Relaxed structures: Si/Si0.15625Ge0.84375 on Ge0.99Sn0.01(001)

Each layer is strained to the substrate's lattice, and an alloy is one quasirandom cell.

Bulk Si0.15625Ge0.84375, strained in its (001) plane (27 Ge and 5 Si atoms), relaxed in r2SCAN+rVV10:
32
Lattice="8.003 0 0 0 8.003 0 0 0 11.1557" pbc="T T T"
Ge 4.006 0.004 0.703
Si 7.998 0.008 0.712
Ge 4.006 3.998 0.703
Ge 7.998 3.993 0.712
Ge 1.973 0.006 2.082
Ge 6.029 0.032 2.106
Ge 2 3.996 2.105
Ge 6.002 3.97 2.128
Ge 2.017 1.996 3.515
Si 5.988 1.996 3.515
Ge 1.988 6.007 3.492
Ge 6.015 6.006 3.493
Si 4.028 1.997 4.853
Ge 7.976 2.001 4.903
Ge -0.001 6.002 4.927
Ge 4.002 6.007 4.874
Ge 4.007 0.031 6.245
Ge 4.007 3.971 6.246
Si 8 0.005 6.268
Si 8 3.996 6.269
Ge 1.977 0.009 7.634
Ge 6.028 0.004 7.64
Ge 1.973 3.993 7.64
Ge 6.032 3.998 7.647
Ge 1.987 1.996 9.057
Ge 6.016 1.996 9.057
Ge 1.991 6.006 9.051
Ge 6.011 6.007 9.051
Ge 4.001 2 10.445
Ge 4.005 6.003 10.45
Ge 0 1.972 10.483
Ge 7.998 6.03 10.489

A superlattice of the two layers (40 Ge and 56 Si atoms), relaxed in r2SCAN:
96
Lattice="8.003 0 0 0 8.003 0 0 0 32.5066" pbc="T T T"
Si 4.007 0.032 0.665
Si 7.998 0.007 0.687
Si 4.007 3.97 0.652
Si 7.998 3.994 0.686
Si 2.005 0.012 1.978
Si 5.998 0.005 1.989
Si 2.008 3.99 1.973
Si 5.996 3.996 1.984
Si 2.002 2.002 3.302
Si 6.001 2.002 3.304
Si 2.008 6.001 3.28
Si 5.996 6.001 3.293
Si 0.001 2.002 4.612
Si 4.001 2.001 4.615
Si 0.002 6.001 4.597
Si 3.999 6.002 4.609
Si 0.001 4.004 5.919
Si 4 4.003 5.924
Si 0.001 8 5.919
Si 4 8.002 5.924
Si 2 4.002 7.235
Si 6.003 4.003 7.233
Si 2 8.002 7.236
Si 6.003 8.001 7.235
Si 2 2.002 8.548
Si 6.003 2.002 8.547
Si 2.001 6.001 8.548
Si 6.002 6.001 8.548
Si 0.001 2.001 9.861
Si 4.001 2.003 9.863
Si 0 6.002 9.859
Si 4.001 6 9.861
Si 0.001 4.003 11.173
Si 4.001 4.003 11.182
Si 0.001 8.002 11.171
Si 4 8.001 11.171
Si 1.995 4.005 12.495
Si 6.008 4.003 12.491
Si 2.001 8 12.485
Si 6.002 8.002 12.48
Si 1.998 1.996 13.796
Si 6.005 1.996 13.794
Si 1.996 6.008 13.813
Si 6.007 6.008 13.801
Si 4.002 1.999 15.094
Si 8.002 1.973 15.109
Si 4.008 6.004 15.106
Si 7.996 6.029 15.133
Ge 4.007 0.006 16.456
Si 7.997 0.012 16.457
Ge 4.007 3.996 16.455
Ge 7.997 3.989 16.455
Ge 1.972 0.008 17.838
Ge 6.031 0.035 17.863
Ge 1.998 3.995 17.86
Ge 6.004 3.968 17.885
Ge 1.986 6.007 19.248
Ge 6.017 6.007 19.249
Ge 2.016 1.997 19.274
Si 5.989 1.997 19.275
Si 4.028 1.997 20.614
Ge 4.002 6.007 20.631
Ge 7.976 2.001 20.666
Ge -0.001 6.002 20.688
Ge 4.007 0.031 22.009
Si 8 0.005 22.031
Ge 4.007 3.971 22.01
Si 8 3.997 22.033
Ge 1.976 0.008 23.4
Ge 6.029 0.004 23.406
Ge 1.972 3.992 23.407
Ge 6.034 3.997 23.414
Ge 1.985 1.996 24.827
Ge 6.018 1.996 24.827
Ge 1.989 6.006 24.82
Ge 6.013 6.007 24.821
Ge 4.001 2 26.213
Ge 4.005 6.003 26.218
Ge 0 1.972 26.26
Ge 7.998 6.03 26.266
Ge 4.005 0.003 27.628
Si 7.998 0.008 27.649
Ge 4.005 3.998 27.628
Ge 7.997 3.993 27.651
Ge 1.978 0.005 29.016
Ge 6.023 0.032 29.039
Ge 2.006 3.997 29.041
Ge 5.994 3.97 29.064
Si 5.979 1.995 30.45
Ge 1.997 6.009 30.432
Ge 6.005 6.008 30.431
Ge 2.025 1.995 30.452
Si 4.029 1.994 31.814
Ge 7.974 2 31.823
Ge 4.002 6.01 31.84
Ge 8.002 6.003 31.85
